Relaxed structures: Ti2TaVN2

Biaxial strain was applied to Ti2TaVN2 in the (100) plane. Positive strain is tensile. The atoms and the rest of the lattice relaxed, so that the only stress is the imposed one.

Ti2TaVN2 (P4mm), relaxed in LDA (GPAW):
{"group": "P4mm", "cell": {"a": 3.034, "c": 7.425}, "sites": [["N", "1a", 0, 0, 0.1416], ["N", "1b", 0.5, 0.5, 0.864], ["Ta", "1b", 0.5, 0.5, 0.5862], ["Ti", "1a", 0, 0, 0.8735], ["Ti", "1b", 0.5, 0.5, 0.138], ["V", "1a", 0, 0, 0.3967]]}

Ti2TaVN2 (P4mm), relaxed in MS1 (VASP):
{"group": "P4mm", "cell": {"a": 3.092, "c": 7.474}, "sites": [["N", "1a", 0, 0, 0.1402], ["N", "1b", 0.5, 0.5, 0.8645], ["Ta", "1b", 0.5, 0.5, 0.5846], ["Ti", "1a", 0, 0, 0.8703], ["Ti", "1b", 0.5, 0.5, 0.1415], ["V", "1a", 0, 0, 0.3988]]}

Ti2TaVN2 (P4mm), relaxed in r2SCAN+rVV10 (VASP):
{"group": "P4mm", "cell": {"a": 3.089, "c": 7.466}, "sites": [["N", "1a", 0, 0, 0.1402], ["N", "1b", 0.5, 0.5, 0.8648], ["Ta", "1b", 0.5, 0.5, 0.5851], ["Ti", "1a", 0, 0, 0.871], ["Ti", "1b", 0.5, 0.5, 0.1407], ["V", "1a", 0, 0, 0.3981]]}

Ti2TaVN2 (P4mm), -0.5% biaxial strain in the (100) plane, relaxed in r2SCAN (VASP):
{"group": "Pmm2", "cell": {"a": 3.08, "b": 3.11, "c": 7.436}, "sites": [["N", "1b", 0, 0.5, 0.135], ["N", "1c", 0.5, 0, 0.8596], ["Ta", "1b", 0, 0.5, 0.4154], ["Ti", "1b", 0, 0.5, 0.8591], ["Ti", "1c", 0.5, 0, 0.1295], ["V", "1c", 0.5, 0, 0.6015]]}

Ti2TaVN2 (P4mm), -0.5% biaxial strain in the (100) plane, relaxed in PBEsol (VASP):
{"group": "Pmm2", "cell": {"a": 3.045, "b": 3.073, "c": 7.445}, "sites": [["N", "1b", 0, 0.5, 0.135], ["N", "1c", 0.5, 0, 0.8592], ["Ta", "1b", 0, 0.5, 0.4139], ["Ti", "1b", 0, 0.5, 0.8614], ["Ti", "1c", 0.5, 0, 0.1272], ["V", "1c", 0.5, 0, 0.6032]]}

Ti2TaVN2 (P4mm), -1% biaxial strain in the (100) plane, relaxed in r2SCAN (VASP):
{"group": "Pmm2", "cell": {"a": 3.065, "b": 3.124, "c": 7.399}, "sites": [["N", "1b", 0, 0.5, 0.1347], ["N", "1c", 0.5, 0, 0.8597], ["Ta", "1b", 0, 0.5, 0.4158], ["Ti", "1b", 0, 0.5, 0.8584], ["Ti", "1c", 0.5, 0, 0.1303], ["V", "1c", 0.5, 0, 0.601]]}

Ti2TaVN2 (P4mm), -1% biaxial strain in the (100) plane, relaxed in PBEsol (VASP):
{"group": "Pmm2", "cell": {"a": 3.029, "b": 3.087, "c": 7.407}, "sites": [["N", "1b", 0, 0.5, 0.1348], ["N", "1c", 0.5, 0, 0.8593], ["Ta", "1b", 0, 0.5, 0.4143], ["Ti", "1b", 0, 0.5, 0.8607], ["Ti", "1c", 0.5, 0, 0.1281], ["V", "1c", 0.5, 0, 0.6027]]}

Ti2TaVN2 (P4mm), -1.5% biaxial strain in the (100) plane, relaxed in r2SCAN (VASP):
{"group": "Pmm2", "cell": {"a": 3.049, "b": 3.139, "c": 7.361}, "sites": [["N", "1b", 0, 0.5, 0.1344], ["N", "1c", 0.5, 0, 0.8599], ["Ta", "1b", 0, 0.5, 0.4162], ["Ti", "1b", 0, 0.5, 0.8578], ["Ti", "1c", 0.5, 0, 0.1312], ["V", "1c", 0.5, 0, 0.6006]]}

Ti2TaVN2 (P4mm), -1.5% biaxial strain in the (100) plane, relaxed in PBEsol (VASP):
{"group": "Pmm2", "cell": {"a": 3.014, "b": 3.102, "c": 7.37}, "sites": [["N", "1b", 0, 0.5, 0.1346], ["N", "1c", 0.5, 0, 0.8594], ["Ta", "1b", 0, 0.5, 0.4148], ["Ti", "1b", 0, 0.5, 0.86], ["Ti", "1c", 0.5, 0, 0.1289], ["V", "1c", 0.5, 0, 0.6022]]}

Ti2TaVN2 (P4mm), -1.5% biaxial strain in the (100) plane, relaxed in LDA (GPAW):
{"group": "Pmm2", "cell": {"a": 2.989, "b": 3.076, "c": 7.313}, "sites": [["N", "1b", 0, 0.5, 0.1353], ["N", "1c", 0.5, 0, 0.8587], ["Ta", "1b", 0, 0.5, 0.4152], ["Ti", "1b", 0, 0.5, 0.86], ["Ti", "1c", 0.5, 0, 0.129], ["V", "1c", 0.5, 0, 0.6018]]}

Ti2TaVN2 (P4mm), -1.5% biaxial strain in the (100) plane, relaxed in MS1 (VASP):
{"group": "Pmm2", "cell": {"a": 3.045, "b": 3.135, "c": 7.362}, "sites": [["N", "1b", 0, 0.5, 0.1346], ["N", "1c", 0.5, 0, 0.8601], ["Ta", "1b", 0, 0.5, 0.4165], ["Ti", "1b", 0, 0.5, 0.8567], ["Ti", "1c", 0.5, 0, 0.133], ["V", "1c", 0.5, 0, 0.5991]]}

Ti2TaVN2 (P4mm), -1.5% biaxial strain in the (100) plane, relaxed in r2SCAN+rVV10 (VASP):
{"group": "Pmm2", "cell": {"a": 3.042, "b": 3.131, "c": 7.354}, "sites": [["N", "1b", 0, 0.5, 0.1343], ["N", "1c", 0.5, 0, 0.8602], ["Ta", "1b", 0, 0.5, 0.4162], ["Ti", "1b", 0, 0.5, 0.8572], ["Ti", "1c", 0.5, 0, 0.1316], ["V", "1c", 0.5, 0, 0.6005]]}

Ti2TaVN2 (P4mm), -1.5% biaxial strain in the (100) plane, other dimensions held, relaxed in r2SCAN (VASP):
{"group": "Pmm2", "cell": {"a": 3.049, "b": 3.096, "c": 7.361}, "sites": [["N", "1b", 0, 0.5, 0.1344], ["N", "1c", 0.5, 0, 0.86], ["Ta", "1b", 0, 0.5, 0.416], ["Ti", "1b", 0, 0.5, 0.8577], ["Ti", "1c", 0.5, 0, 0.1309], ["V", "1c", 0.5, 0, 0.601]]}

Ti2TaVN2 (P4mm), -1.5% biaxial strain in the (100) plane, other dimensions held, relaxed in PBEsol (VASP):
{"group": "Pmm2", "cell": {"a": 3.014, "b": 3.06, "c": 7.37}, "sites": [["N", "1b", 0, 0.5, 0.1345], ["N", "1c", 0.5, 0, 0.8596], ["Ta", "1b", 0, 0.5, 0.4145], ["Ti", "1b", 0, 0.5, 0.86], ["Ti", "1c", 0.5, 0, 0.1286], ["V", "1c", 0.5, 0, 0.6027]]}
